Relaxed structures from a DFT study of an N vacancy near the interface of Si2N2O on Si(001)

They can include metastable forms and reference structures, such as a clean host or a free molecule. Learned potentials proposed many of the starting structures, and made any amorphous part.

A periodic cell (H8N49O25Si161, charge +1), relaxed in r2SCAN:
243
Lattice="11.5491 0 0 0 11.5491 0 -0.0578 0.2343 28.0609" pbc="T T T"
O 7.321 7.546 0.079
N 11.399 0.262 0.169
N 3.418 3.464 0.369
N 0.422 4.077 0.52
Si 5.16 3.694 0.739
Si 6.551 11.501 0.707
Si 5.853 7.672 0.836
Si 1.474 0.301 0.876
Si 1.364 7.69 0.923
Si 9.758 0.13 1.003
Si 10.512 7.793 1.035
Si 10.246 3.983 1.06
Si 1.976 3.903 1.388
Si 1.961 9.754 2.009
Si 5.885 1.857 2.074
Si 5.702 5.687 2.068
Si 5.984 9.651 2.11
Si 9.803 9.686 2.247
Si 9.755 2.046 2.34
Si 9.789 5.914 2.26
Si 1.999 5.96 2.425
Si 1.843 1.918 2.546
Si 7.719 5.798 3.434
Si 3.944 9.734 3.39
Si 7.74 2.029 3.546
Si 3.969 1.866 3.551
Si 3.961 5.873 3.644
Si 7.832 9.616 3.559
Si 0.155 9.74 3.611
Si 0.061 5.83 3.749
Si 11.52 1.958 3.866
Si 7.771 0.048 4.879
Si 3.924 3.86 4.882
Si 7.74 3.938 4.902
Si 7.747 7.699 4.903
Si 3.966 7.849 4.895
Si 3.93 11.544 4.927
Si 0.082 7.809 4.998
Si 0.027 3.926 5.096
Si 0.054 11.552 5.094
Si 2.024 3.884 6.301
Si 5.821 3.924 6.266
Si 9.612 3.923 6.344
Si 2.038 7.784 6.299
Si 5.847 7.794 6.305
Si 9.661 7.75 6.311
Si 2.026 11.591 6.34
Si 5.855 11.59 6.273
Si 9.629 11.576 6.346
Si 5.822 1.995 7.62
Si 2.01 5.821 7.63
Si 5.799 5.834 7.644
Si 1.993 1.983 7.672
Si 9.633 1.982 7.671
Si 9.645 5.832 7.693
Si 2.002 9.68 7.697
Si 5.842 9.709 7.681
Si 9.617 9.666 7.705
Si 0.034 1.994 8.997
Si 3.91 2.014 9.012
Si 7.71 1.997 9.024
Si 0.067 5.795 8.985
Si 3.888 5.814 9.028
Si 7.707 5.826 9.034
Si 0.042 9.68 9.017
Si 3.916 9.712 9.054
Si 7.715 9.708 9.085
Si 0.047 7.716 10.324
Si 0.027 0.086 10.362
Si 3.89 0.125 10.389
Si 7.7 0.115 10.421
Si 0.036 3.893 10.399
Si 3.865 3.901 10.426
Si 7.704 3.896 10.418
Si 3.881 7.747 10.351
Si 7.688 7.75 10.374
Si 9.655 7.722 11.641
Si 9.655 0.103 11.728
Si 1.95 0.163 11.727
Si 5.766 7.716 11.726
Si 1.956 7.758 11.695
Si 5.772 0.131 11.792
Si 1.931 3.898 11.816
Si 5.775 3.88 11.8
Si 9.65 3.89 11.764
Si 9.647 9.653 12.944
Si 1.925 9.741 12.955
Si 5.722 9.675 12.991
Si 5.777 5.81 13.128
Si 1.945 5.872 13.114
Si 9.599 5.856 13.059
Si 9.682 1.981 13.178
Si 1.913 1.998 13.262
Si 5.749 2.015 13.267
Si 7.689 9.542 14.206
Si 3.792 9.702 14.334
Si 0.013 9.829 14.276
Si 11.509 5.996 14.385
Si 7.759 1.943 14.533
Si 3.869 5.807 14.507
Si 7.703 5.773 14.477
Si -0.016 2.046 14.689
Si 3.807 1.993 14.708
Si 7.665 11.37 15.59
Si 3.778 7.81 15.714
Si 7.597 7.751 15.731
Si -0.031 8.002 15.662
Si -0.005 4.197 15.844
Si 7.831 3.888 15.914
Si 3.802 11.448 15.902
Si 11.432 11.501 15.931
Si 3.804 4.015 16.081
Si 9.544 8.229 16.91
Si 5.847 10.697 16.889
Si 1.844 7.878 17.063
Si 5.645 8.186 17.056
Si 5.887 3.688 17.215
Si 1.818 11.109 17.228
Si 9.358 11.124 17.166
Si 9.737 4.422 17.332
Si 1.788 4.658 17.309
O 9.27 1.011 18.006
N 1.667 6.32 18.014
N 1.883 9.457 17.965
N 9.082 9.599 18.058
N 6.06 2.207 18.257
H 10.091 3.361 18.301
O 5.303 7.29 18.436
O 1.476 3.516 18.47
Si 9.732 6.591 18.463
N 1.908 0.657 18.581
N 6.286 4.71 18.625
Si 6.128 0.509 18.715
N 8.229 7.17 19.109
Si 1.699 2.203 19.375
Si 5.479 5.997 19.418
Si 8.817 1.462 19.48
Si 6.614 3.277 19.496
Si 8.27 8.869 19.479
N 10.984 7.069 19.639
N 4.828 11.228 19.602
Si 3.284 0.352 19.694
Si 1.077 6.579 19.651
Si 1.614 9.475 19.661
N 7.461 0.491 19.881
N 3.341 2.062 19.935
H 7.893 6.692 19.94
N 8.216 3.025 19.952
N 4.074 5.154 19.977
O 6.786 9.398 19.959
O 0.043 9.679 20.031
N 2.064 7.934 20.321
O 10.072 1.159 20.463
Si 4.081 3.431 20.614
N 2.477 10.642 20.597
N 1.301 5.317 20.733
Si 10.807 8.423 20.715
Si 5.473 10.036 20.744
O 5.671 3.135 20.835
O 6.212 6.494 20.848
N 0.769 2.475 20.891
N 9.195 8.835 20.948
Si 2.952 5.486 21.21
N 4.682 8.63 21.446
Si 7.45 0.371 21.596
Si 10.814 2.075 21.575
Si 8.408 3.299 21.656
Si 1.29 3.9 21.707
O 10.022 3.514 21.763
N 3.014 3.88 21.843
Si 3.019 8.168 21.786
N 5.984 11.161 22.004
H 7.678 4.487 22.074
Si 5.865 7.489 22.112
O 11.47 8.188 22.187
Si 2.358 10.8 22.267
N 8.657 11.018 22.372
N 7.988 1.819 22.488
N 2.971 6.61 22.475
Si 8.643 9.33 22.486
O 3.546 0.229 22.674
N 7.161 8.451 22.777
O 1.037 11.478 22.852
N 2.515 9.283 22.995
Si 5.051 0.352 23.193
N 10.713 1.464 23.218
H 6.026 2.551 23.28
N 0.712 4.212 23.344
Si 9.086 0.775 23.419
N 5.145 2.064 23.38
N 5.285 6.485 23.484
Si 10.987 8.043 23.728
H 6.822 8.714 23.703
N 10.329 6.479 23.843
Si 0.777 1.142 23.89
Si 3.69 6.056 23.939
N 9.688 9.168 23.924
N 2.194 2.173 23.991
O 7.706 5.836 23.974
Si 3.81 2.728 24.141
Si 11.139 5.057 24.249
N 3.433 4.394 24.366
Si 1.828 3.795 24.646
Si 2.039 9.33 24.639
Si 6.313 6.039 24.722
Si 9.052 5.906 24.807
N 0.773 8.128 24.824
N 5.197 11.381 24.82
N 8.482 11.655 24.941
N 9.701 4.333 24.959
H 1.509 10.622 24.958
H 4.943 10.443 25.113
Si 9.191 10.112 25.283
N 3.142 6.802 25.385
O 0.543 0.829 25.465
O 6.01 4.653 25.536
N 0.642 5.413 25.641
Si 1.441 6.902 25.833
O 6.37 7.291 25.755
O 3.28 9.317 25.771
Si 5.418 0.924 26.084
N 4.329 2.355 26.072
O 8.087 9.275 26.141
N 6.802 2.007 26.166
O 8.826 6.714 26.198
N 1.745 3.278 26.309
O 10.421 10.551 26.264
Si 8.229 1.071 26.421
N 9.765 1.788 26.421
Si 9.976 3.465 26.416
Si 10.975 0.527 26.564
Si 5.813 3.401 26.554
Si 7.671 7.792 26.592
Si 3.443 7.945 26.656
Si 0.458 4.156 26.902
Si 2.957 2.529 27.196
N 1.897 7.557 27.376
O 5.455 11.626 27.467
O 9.223 4.125 27.743
O 4.621 8.036 27.735
H 10.035 8.055 27.677
O 2.486 1.061 27.756
N 8.148 0.355 28.044

A periodic cell (H8N49O25Si161, charge +1), relaxed in HSE06:
243
Lattice="11.5491 0 0 0 11.5491 0 -0.0578 0.2343 28.0609" pbc="T T T"
O 7.341 7.607 0.108
N 11.418 0.247 0.165
N 3.656 3.455 0.414
Si 6.611 11.462 0.675
Si 5.376 3.685 0.756
Si 1.473 0.353 0.897
Si 9.71 3.906 0.931
Si 5.878 7.7 0.866
Si 1.385 7.78 0.935
Si 9.782 0.119 0.987
Si 10.521 7.818 1.036
Si 2.218 4.086 1.193
Si 1.951 9.822 2.048
Si 5.913 1.816 2.076
Si 5.734 5.7 2.079
Si 5.994 9.671 2.135
Si 9.733 5.899 2.177
Si 9.65 2.023 2.343
Si 9.81 9.697 2.266
Si 1.774 2.11 2.412
Si 1.987 6.025 2.405
Si 3.942 9.763 3.397
Si 3.911 1.916 3.462
Si 7.715 5.822 3.452
Si 7.695 1.971 3.601
Si 3.958 5.894 3.625
Si 7.837 9.62 3.581
Si 0.149 9.756 3.628
Si 0.021 5.801 3.67
Si 11.488 2.035 3.789
Si 3.907 3.873 4.849
Si 3.888 0.055 4.886
Si 7.722 3.933 4.892
Si 7.741 7.705 4.922
Si 3.954 7.865 4.883
Si 7.75 11.574 4.927
Si 0.04 0.067 5.042
Si 0.053 7.789 4.953
Si -0.002 3.949 5.083
Si 5.797 3.934 6.249
Si 1.998 0.069 6.313
Si 5.806 0.058 6.264
Si 2.007 3.894 6.274
Si 9.589 3.934 6.339
Si 2.01 7.776 6.266
Si 5.825 7.802 6.303
Si 9.658 7.752 6.309
Si 9.634 11.597 6.34
Si 5.8 2.008 7.612
Si 1.991 5.824 7.613
Si 5.777 5.839 7.636
Si 1.972 1.998 7.658
Si 9.618 1.995 7.67
Si 9.626 5.838 7.693
Si 1.968 9.688 7.655
Si 5.803 9.722 7.668
Si 9.619 9.678 7.69
Si 0.02 2.001 8.992
Si 3.888 2.02 9.002
Si 7.69 2.003 9.015
Si 0.052 5.794 8.976
Si 3.865 5.815 9.018
Si 7.684 5.83 9.028
Si 0.031 9.683 9.008
Si 3.877 9.711 9.033
Si 7.695 9.72 9.056
Si 0.032 7.718 10.313
Si 3.853 7.75 10.336
Si 0.011 0.087 10.352
Si 3.864 0.123 10.373
Si 7.682 0.116 10.408
Si 0.019 3.896 10.395
Si 3.843 3.902 10.42
Si 7.682 3.899 10.412
Si 7.665 7.762 10.355
Si 9.634 7.724 11.624
Si 9.637 0.099 11.717
Si 1.931 0.158 11.72
Si 5.741 7.722 11.71
Si 1.936 7.754 11.689
Si 5.749 0.124 11.777
Si 1.913 3.894 11.813
Si 5.753 3.878 11.794
Si 9.631 3.888 11.756
Si 9.63 9.647 12.938
Si 9.578 5.857 13.044
Si 1.909 9.736 12.95
Si 5.701 9.672 12.989
Si 5.753 5.814 13.113
Si 1.925 5.869 13.109
Si 9.662 1.974 13.167
Si 1.892 1.99 13.255
Si 5.726 2.005 13.255
Si 7.673 9.535 14.201
Si 3.771 9.691 14.337
Si -0.003 9.814 14.273
Si 11.489 5.989 14.374
Si 7.737 1.933 14.521
Si 3.849 5.8 14.501
Si 7.681 5.779 14.459
Si 3.785 1.973 14.701
Si 11.512 2.03 14.681
Si 7.643 11.36 15.587
Si 7.588 7.747 15.731
Si 3.76 7.798 15.718
Si 11.502 7.987 15.662
Si -0.031 4.185 15.828
Si 7.806 3.889 15.885
Si 3.774 11.432 15.911
Si 11.409 11.482 15.928
Si 3.779 3.996 16.065
Si 9.533 8.22 16.923
Si 5.827 10.683 16.888
Si 1.826 7.853 17.068
Si 5.634 8.178 17.051
Si 5.869 3.674 17.192
Si 1.785 11.085 17.243
Si 9.337 11.109 17.163
Si 9.707 4.42 17.306
Si 1.759 4.633 17.299
O 9.252 0.991 18.006
N 1.662 6.287 18.024
N 1.859 9.428 17.974
N 9.078 9.588 18.063
N 6.061 2.198 18.238
H 10.038 3.348 18.266
O 5.3 7.276 18.432
O 1.437 3.499 18.472
Si 9.733 6.574 18.468
N 1.872 0.64 18.599
N 6.263 4.697 18.607
Si 6.123 0.498 18.713
N 8.237 7.16 19.125
Si 1.663 2.194 19.385
Si 5.481 5.989 19.41
Si 8.809 1.447 19.48
Si 6.633 3.266 19.463
Si 8.283 8.861 19.493
N 4.822 11.225 19.6
Si 3.268 0.325 19.68
Si 1.096 6.538 19.665
N 10.994 6.995 19.662
Si 1.62 9.424 19.672
N 7.446 0.493 19.885
N 3.318 2.054 19.903
N 8.221 3.018 19.946
N 4.055 5.136 19.976
H 7.902 6.687 19.956
O 6.806 9.407 19.983
O 0.06 9.6 20.077
N 2.095 7.883 20.332
O 10.083 1.161 20.439
Si 4.099 3.426 20.482
N 2.484 10.604 20.584
Si 10.815 8.345 20.745
O 5.662 3.136 20.782
N 1.36 5.277 20.776
O 6.191 6.463 20.848
Si 5.484 10.042 20.763
N 0.768 2.492 20.933
N 9.215 8.805 20.955
Si 2.987 5.489 21.253
N 4.716 8.616 21.457
Si 7.435 0.354 21.603
Si 10.794 2.063 21.577
Si 8.399 3.275 21.658
O 10.012 3.504 21.764
Si 1.224 3.916 21.798
Si 3.059 8.164 21.791
N 3.07 3.808 21.859
N 5.957 11.177 22.012
H 7.66 4.457 22.081
Si 5.889 7.46 22.134
O 11.462 8.053 22.209
Si 2.353 10.793 22.253
N 8.642 10.99 22.364
N 7.993 1.793 22.479
N 3.051 6.604 22.497
Si 8.668 9.303 22.494
O 3.518 0.27 22.606
N 7.202 8.396 22.791
O 1.028 11.462 22.829
N 2.533 9.282 22.981
Si 5.011 0.429 23.178
N 10.695 1.439 23.196
N 5.033 2.147 23.256
H 5.906 2.647 23.33
Si 3.572 2.972 23.348
Si 9.085 0.744 23.41
N 0.755 4.26 23.459
N 5.352 6.436 23.512
H 6.907 8.585 23.747
Si 11.024 8 23.771
Si 0.758 1.14 23.852
N 2.139 2.202 23.899
N 9.738 9.151 23.911
Si 3.74 6.056 23.994
N 10.406 6.446 24.039
O 7.8 5.735 24.093
N 3.421 4.39 24.329
Si 11.254 5.055 24.483
Si 2.081 9.337 24.636
Si 1.898 3.721 24.797
Si 6.373 5.984 24.774
N 0.841 8.115 24.829
N 5.214 11.461 24.778
H 1.53 10.625 24.937
N 8.54 11.628 24.935
Si 9.121 5.861 24.967
H 5.104 10.486 25.021
N 9.852 4.332 25.211
Si 9.254 10.097 25.279
O 0.569 0.837 25.43
N 3.217 6.815 25.433
O 6.008 4.637 25.591
O 3.338 9.338 25.734
N 0.783 5.41 25.837
O 6.43 7.279 25.76
Si 1.518 6.936 25.885
Si 5.467 0.934 26.103
N 6.889 1.98 26.121
O 8.162 9.243 26.126
O 10.485 10.556 26.241
O 8.843 6.678 26.334
Si 8.279 1.044 26.409
N 9.809 1.79 26.428
N 4.488 2.306 26.353
N 1.771 3.204 26.425
Si 11.018 0.541 26.556
Si 5.904 3.352 26.605
Si 7.701 7.793 26.629
Si 9.76 3.46 26.663
Si 3.506 8.005 26.668
Si 3.091 2.493 27.28
Si 0.912 4.385 27.325
N 1.958 7.654 27.398
O 5.605 11.498 27.399
O 8.532 3.886 27.715
O 4.674 8.091 27.745
H 10.06 8.144 27.68
O 2.551 1.037 27.833
N 10.912 3.988 27.805
N 8.207 0.315 28.029

A periodic cell (H8N49O25Si161, net moment 1 μB), relaxed in HSE06:
243
Lattice="11.5491 0 0 0 11.5491 0 -0.0578 0.2343 28.0609" pbc="T T T"
O 7.342 7.578 0.081
N 11.337 0.273 0.176
N 3.598 3.384 0.21
Si 5.297 3.624 0.64
Si 6.525 11.498 0.684
Si 5.879 7.66 0.844
Si 1.401 0.342 0.885
Si 1.393 7.76 0.924
Si 9.711 0.105 0.98
Si 10.53 7.8 1.038
Si 2.157 4.02 1.071
Si 10.411 3.919 1.348
Si 5.711 5.642 2.028
Si 1.924 9.812 2.037
Si 5.869 1.841 2.08
Si 5.967 9.652 2.103
Si 9.772 5.932 2.262
Si 1.977 5.958 2.349
Si 9.79 9.681 2.259
Si 9.648 1.982 2.37
Si 1.759 2.096 2.389
Si 7.695 5.806 3.428
Si 3.925 9.755 3.381
Si 3.884 1.913 3.465
Si 7.671 2.01 3.59
Si 3.945 5.875 3.584
Si 7.81 9.619 3.561
Si 0.136 9.758 3.629
Si 0.061 5.851 3.72
Si 11.496 2.003 3.808
Si 3.897 3.875 4.843
Si 3.889 0.044 4.88
Si 7.72 3.949 4.901
Si 7.728 7.701 4.902
Si 3.944 7.849 4.86
Si 7.746 11.587 4.901
Si 0.082 7.82 4.997
Si 0.061 0.052 5.068
Si 0 3.95 5.069
Si 5.789 3.937 6.247
Si 2.018 0.057 6.331
Si 5.81 0.061 6.256
Si 2.003 3.893 6.274
Si 9.597 3.94 6.335
Si 2.035 7.792 6.291
Si 5.818 7.799 6.289
Si 9.651 7.756 6.3
Si 9.63 11.6 6.329
Si 5.803 2.01 7.608
Si 1.994 5.825 7.615
Si 5.775 5.842 7.633
Si 1.98 1.999 7.659
Si 9.622 1.998 7.664
Si 9.629 5.844 7.689
Si 1.995 9.692 7.685
Si 5.807 9.721 7.66
Si 9.616 9.682 7.683
Si 0.024 2.002 8.989
Si 3.895 2.024 9.005
Si 7.696 2.009 9.013
Si 0.054 5.801 8.976
Si 3.868 5.818 9.021
Si 7.688 5.834 9.025
Si 0.034 9.687 9.005
Si 3.899 9.719 9.053
Si 7.699 9.723 9.054
Si 0.038 7.723 10.315
Si 3.865 7.751 10.344
Si 0.018 0.091 10.353
Si 3.878 0.133 10.383
Si 7.688 0.121 10.407
Si 0.026 3.9 10.394
Si 3.852 3.907 10.424
Si 7.691 3.904 10.413
Si 7.675 7.765 10.356
Si 9.644 7.727 11.63
Si 9.645 0.105 11.719
Si 1.939 0.165 11.722
Si 5.755 7.724 11.715
Si 1.944 7.76 11.691
Si 5.762 0.135 11.785
Si 1.92 3.9 11.815
Si 5.764 3.884 11.798
Si 9.64 3.894 11.76
Si 9.643 9.655 12.941
Si 1.92 9.742 12.952
Si 5.711 9.678 12.988
Si 5.768 5.819 13.12
Si 1.936 5.875 13.113
Si 9.592 5.861 13.055
Si 9.675 1.981 13.173
Si 1.903 1.997 13.26
Si 5.74 2.015 13.263
Si 7.683 9.54 14.199
Si 3.783 9.698 14.337
Si 0.011 9.828 14.277
Si 11.505 5.996 14.389
Si 7.751 1.942 14.529
Si 3.862 5.808 14.504
Si 7.694 5.778 14.47
Si -0.022 2.042 14.691
Si 3.798 1.986 14.706
Si 7.658 11.364 15.584
Si 3.77 7.807 15.722
Si 7.597 7.753 15.729
Si -0.029 8.003 15.668
Si -0.005 4.195 15.848
Si 7.819 3.891 15.906
Si 3.792 11.439 15.909
Si 11.434 11.494 15.94
Si 3.799 4.01 16.072
Si 9.543 8.233 16.912
Si 5.842 10.684 16.885
Si 1.841 7.871 17.084
Si 5.646 8.172 17.059
Si 5.879 3.671 17.217
Si 9.353 11.119 17.162
Si 9.726 4.431 17.319
Si 1.79 4.65 17.323
Si 1.818 11.103 17.26
O 9.259 1.006 17.993
N 1.671 6.31 18.025
N 1.886 9.447 17.986
N 9.089 9.597 18.053
N 6.05 2.192 18.25
H 10.058 3.364 18.285
O 5.313 7.262 18.427
O 1.498 3.501 18.477
Si 9.749 6.595 18.463
N 1.919 0.657 18.607
N 6.275 4.69 18.619
Si 6.128 0.494 18.713
N 8.244 7.169 19.098
Si 1.711 2.207 19.416
Si 5.475 5.974 19.424
Si 8.813 1.457 19.471
Si 6.604 3.257 19.493
Si 8.285 8.863 19.48
N 10.999 7.059 19.637
N 4.833 11.204 19.587
Si 3.295 0.34 19.711
Si 1.091 6.565 19.673
Si 1.64 9.454 19.69
N 7.463 0.48 19.866
N 8.209 3.016 19.938
H 7.884 6.689 19.916
O 6.799 9.388 19.946
N 3.347 2.044 19.976
N 4.078 5.133 19.992
O 0.071 9.654 20.06
N 2.09 7.909 20.338
O 10.084 1.17 20.43
N 2.511 10.624 20.614
Si 4.085 3.416 20.658
Si 10.823 8.4 20.729
Si 5.484 10.011 20.743
O 5.678 3.124 20.834
N 1.306 5.318 20.768
O 6.228 6.468 20.839
N 0.77 2.499 20.914
N 9.211 8.82 20.944
Si 2.961 5.477 21.228
N 4.711 8.594 21.452
Si 7.451 0.346 21.582
Si 10.806 2.08 21.561
Si 8.397 3.275 21.648
O 10.006 3.506 21.752
Si 1.293 3.91 21.774
Si 3.053 8.135 21.807
N 3.012 3.883 21.863
N 5.986 11.138 21.979
H 7.661 4.454 22.08
Si 5.881 7.438 22.128
O 11.468 8.144 22.2
Si 2.377 10.773 22.287
N 8.653 10.99 22.355
N 7.998 1.787 22.462
N 3.027 6.582 22.502
Si 8.657 9.304 22.489
N 7.188 8.4 22.782
O 1.03 11.432 22.832
O 3.567 11.701 22.768
N 2.527 9.248 22.985
Si 5.096 0.315 23.218
N 10.708 1.441 23.178
Si 9.099 0.75 23.389
N 5.115 2.028 23.351
H 5.993 2.525 23.362
N 0.725 4.268 23.418
N 5.33 6.401 23.497
H 6.87 8.634 23.721
Si 11.03 8.051 23.758
Si 0.755 1.104 23.861
N 2.14 2.138 23.923
N 9.716 9.167 23.921
O 7.799 5.79 24.029
Si 3.719 5.975 23.98
N 10.412 6.488 23.959
Si 3.812 2.609 24.256
N 3.421 4.316 24.413
Si 11.245 5.1 24.433
Si 1.822 3.688 24.644
Si 2.115 9.347 24.639
Si 6.378 5.991 24.74
N 0.821 8.183 24.844
N 5.398 11.34 24.808
Si 9.127 5.907 24.89
H 1.646 10.669 24.945
N 8.54 11.652 24.917
N 9.847 4.365 25.121
H 5.213 10.39 25.096
Si 9.213 10.109 25.279
O 0.472 0.777 25.424
N 3.179 6.799 25.401
O 6.071 4.638 25.582
O 6.411 7.282 25.735
O 3.378 9.315 25.732
N 0.671 5.511 25.838
N 4.096 2.065 25.917
Si 1.487 6.974 25.872
Si 5.377 0.949 26.061
N 6.79 1.963 26.13
O 8.086 9.28 26.109
N 1.582 3.211 26.304
O 8.857 6.742 26.252
O 10.39 10.565 26.309
Si 8.213 1.032 26.391
N 9.719 1.833 26.459
Si 10.93 0.565 26.564
Si 9.614 3.527 26.585
Si 7.684 7.806 26.592
Si 3.512 7.964 26.642
Si 6.584 3.584 26.739
Si 2.924 2.441 27.092
O 8.131 3.954 27.135
Si 0.779 4.406 27.219
N 1.962 7.664 27.387
O 5.422 11.667 27.471
N 10.728 4.1 27.728
O 4.677 8.04 27.728
H 10.036 8.092 27.692
O 2.408 1.034 27.772
N 8.122 0.32 28.025

A periodic cell (H8N49O25Si161, charge -1), relaxed in HSE06:
243
Lattice="11.5491 0 0 0 11.5491 0 -0.0578 0.2343 28.0609" pbc="T T T"
O 7.33 7.578 0.076
N 11.349 0.278 0.184
N 3.578 3.357 0.223
Si 5.267 3.614 0.644
Si 6.532 11.504 0.692
Si 5.87 7.655 0.849
Si 1.416 0.321 0.893
Si 1.369 7.719 0.928
Si 9.72 0.14 1.005
Si 2.072 3.974 1.106
Si 10.505 7.78 1.061
Si 10.748 3.95 1.395
Si 5.695 5.633 2.028
Si 1.916 9.779 2.036
Si 5.888 1.845 2.086
Si 5.969 9.651 2.107
Si 9.754 5.878 2.238
Si 9.689 2.061 2.329
Si 9.795 9.69 2.258
Si 1.797 2.054 2.414
Si 1.928 5.92 2.361
Si 7.692 5.811 3.415
Si 3.921 9.743 3.383
Si 3.913 1.882 3.477
Si 7.715 2.017 3.564
Si 3.917 5.87 3.569
Si 7.817 9.621 3.563
Si 0.133 9.752 3.639
Si 0.022 5.875 3.725
Si 11.506 1.987 3.798
Si 3.9 3.867 4.832
Si 7.758 0.049 4.89
Si 7.719 3.95 4.887
Si 7.721 7.696 4.9
Si 3.939 7.837 4.859
Si 3.906 11.576 4.893
Si 0.004 3.948 5.043
Si 0.067 7.822 5.018
Si 0.07 0.05 5.074
Si 5.791 3.934 6.237
Si 5.828 0.052 6.259
Si 2.001 3.892 6.26
Si 9.603 3.937 6.318
Si 2.03 7.794 6.294
Si 5.815 7.799 6.289
Si 9.638 7.762 6.309
Si 2.026 11.599 6.334
Si 9.635 11.596 6.327
Si 5.804 2.009 7.603
Si 1.995 5.821 7.609
Si 5.778 5.838 7.628
Si 1.982 1.999 7.652
Si 9.623 1.999 7.655
Si 9.63 5.838 7.681
Si 2 9.689 7.69
Si 5.812 9.716 7.665
Si 9.609 9.683 7.689
Si 0.025 2.002 8.983
Si 3.896 2.024 9.001
Si 7.697 2.008 9.008
Si 0.055 5.799 8.97
Si 3.87 5.816 9.016
Si 7.69 5.83 9.02
Si 0.033 9.686 9.003
Si 3.903 9.719 9.057
Si 7.698 9.722 9.063
Si 0.018 0.091 10.349
Si 0.039 7.721 10.311
Si 3.868 7.748 10.342
Si 3.878 0.135 10.383
Si 7.686 0.124 10.408
Si 0.027 3.899 10.389
Si 3.854 3.906 10.421
Si 7.692 3.902 10.411
Si 7.678 7.76 10.356
Si 9.646 7.726 11.63
Si 9.645 0.106 11.717
Si 1.938 0.166 11.721
Si 5.758 7.722 11.714
Si 1.946 7.759 11.688
Si 5.761 0.138 11.786
Si 1.92 3.9 11.812
Si 5.765 3.884 11.797
Si 9.642 3.893 11.757
Si 1.92 9.742 12.949
Si 9.643 9.655 12.938
Si 5.713 9.678 12.985
Si 5.77 5.818 13.12
Si 1.936 5.875 13.111
Si 9.595 5.859 13.055
Si 9.676 1.981 13.172
Si 1.903 1.998 13.259
Si 5.74 2.017 13.264
Si 7.683 9.541 14.197
Si 3.784 9.699 14.335
Si 0.011 9.829 14.276
Si 11.506 5.998 14.389
Si 7.752 1.943 14.529
Si 3.863 5.809 14.503
Si 7.696 5.778 14.47
Si -0.022 2.043 14.691
Si 3.797 1.987 14.707
Si 7.658 11.364 15.584
Si 3.77 7.809 15.721
Si 7.598 7.754 15.728
Si -0.029 8.005 15.669
Si -0.005 4.197 15.849
Si 7.82 3.892 15.907
Si 3.793 11.439 15.907
Si 11.435 11.494 15.94
Si 3.799 4.013 16.071
Si 9.542 8.234 16.914
Si 5.843 10.685 16.885
Si 1.842 7.873 17.084
Si 5.647 8.173 17.058
Si 5.879 3.673 17.215
Si 9.352 11.12 17.161
Si 9.727 4.434 17.32
Si 1.792 4.653 17.322
Si 1.819 11.102 17.26
O 9.256 1.006 17.992
N 1.671 6.313 18.025
N 1.887 9.448 17.989
N 9.088 9.599 18.055
N 6.049 2.192 18.247
H 10.061 3.367 18.286
O 5.314 7.262 18.425
O 1.502 3.498 18.469
Si 9.749 6.599 18.467
N 1.919 0.654 18.607
N 6.277 4.691 18.616
Si 6.126 0.494 18.714
N 8.245 7.173 19.102
Si 1.712 2.206 19.413
Si 5.475 5.975 19.424
Si 8.811 1.457 19.472
Si 6.604 3.258 19.49
Si 8.285 8.868 19.485
N 10.999 7.063 19.639
N 4.831 11.203 19.586
Si 3.294 0.339 19.714
Si 1.092 6.567 19.675
Si 1.641 9.456 19.694
N 7.461 0.481 19.867
N 8.208 3.016 19.934
H 7.882 6.694 19.919
O 6.798 9.39 19.949
N 3.349 2.044 19.971
N 4.079 5.133 19.988
O 0.071 9.657 20.059
N 2.089 7.911 20.339
O 10.083 1.168 20.427
N 2.51 10.626 20.619
Si 4.086 3.415 20.658
Si 10.822 8.405 20.733
Si 5.483 10.015 20.749
O 5.679 3.124 20.83
N 1.308 5.314 20.76
O 6.227 6.473 20.837
N 0.768 2.496 20.901
N 9.211 8.829 20.947
Si 2.961 5.476 21.226
N 4.71 8.597 21.454
Si 7.449 0.351 21.586
Si 10.806 2.08 21.558
Si 8.395 3.277 21.645
O 10.004 3.507 21.739
Si 1.295 3.902 21.769
Si 3.051 8.137 21.813
N 3.013 3.883 21.856
N 5.982 11.146 21.979
H 7.662 4.46 22.072
Si 5.882 7.439 22.131
O 11.465 8.149 22.202
Si 2.372 10.775 22.296
N 8.65 10.996 22.361
N 7.995 1.792 22.461
N 3.029 6.581 22.498
Si 8.658 9.311 22.497
N 7.191 8.399 22.782
O 1.028 11.443 22.831
O 3.566 11.7 22.772
N 2.522 9.248 22.991
Si 5.094 0.325 23.223
N 10.705 1.446 23.173
N 5.099 2.039 23.346
Si 9.098 0.759 23.396
H 5.978 2.532 23.394
N 0.711 4.253 23.389
N 5.333 6.401 23.493
H 6.891 8.6 23.735
Si 11.023 8.049 23.762
Si 0.753 1.117 23.865
N 2.128 2.157 23.913
N 9.716 9.174 23.926
O 7.795 5.789 24.03
Si 3.723 5.976 23.98
N 10.403 6.487 23.95
Si 3.793 2.611 24.263
N 3.413 4.324 24.409
Si 11.23 5.085 24.401
Si 2.101 9.344 24.649
Si 1.806 3.718 24.659
Si 6.376 5.994 24.745
N 0.816 8.168 24.844
N 5.412 11.35 24.806
Si 9.124 5.904 24.892
H 1.611 10.661 24.936
N 8.545 11.667 24.924
N 9.842 4.365 25.115
H 5.276 10.392 25.091
Si 9.216 10.123 25.289
O 0.461 0.777 25.42
N 3.192 6.817 25.388
O 6.058 4.649 25.588
O 6.415 7.296 25.724
N 0.739 5.453 25.757
O 3.349 9.327 25.754
N 4.091 2.055 25.912
Si 1.498 6.95 25.854
Si 5.383 0.955 26.067
N 6.792 1.975 26.134
O 8.083 9.289 26.107
O 8.859 6.754 26.244
N 1.587 3.174 26.297
O 10.391 10.576 26.315
Si 8.219 1.052 26.407
N 9.723 1.852 26.474
Si 10.933 0.58 26.579
Si 9.618 3.554 26.609
Si 7.685 7.814 26.593
Si 3.497 7.968 26.652
Si 6.579 3.595 26.752
Si 2.925 2.424 27.105
O 8.123 3.977 27.126
Si 0.799 4.386 27.198
N 1.947 7.631 27.382
O 5.433 11.667 27.47
N 10.744 4.153 27.699
O 4.668 8.047 27.729
H 10.022 8.112 27.711
O 2.416 1.004 27.769
N 8.127 0.332 28.034
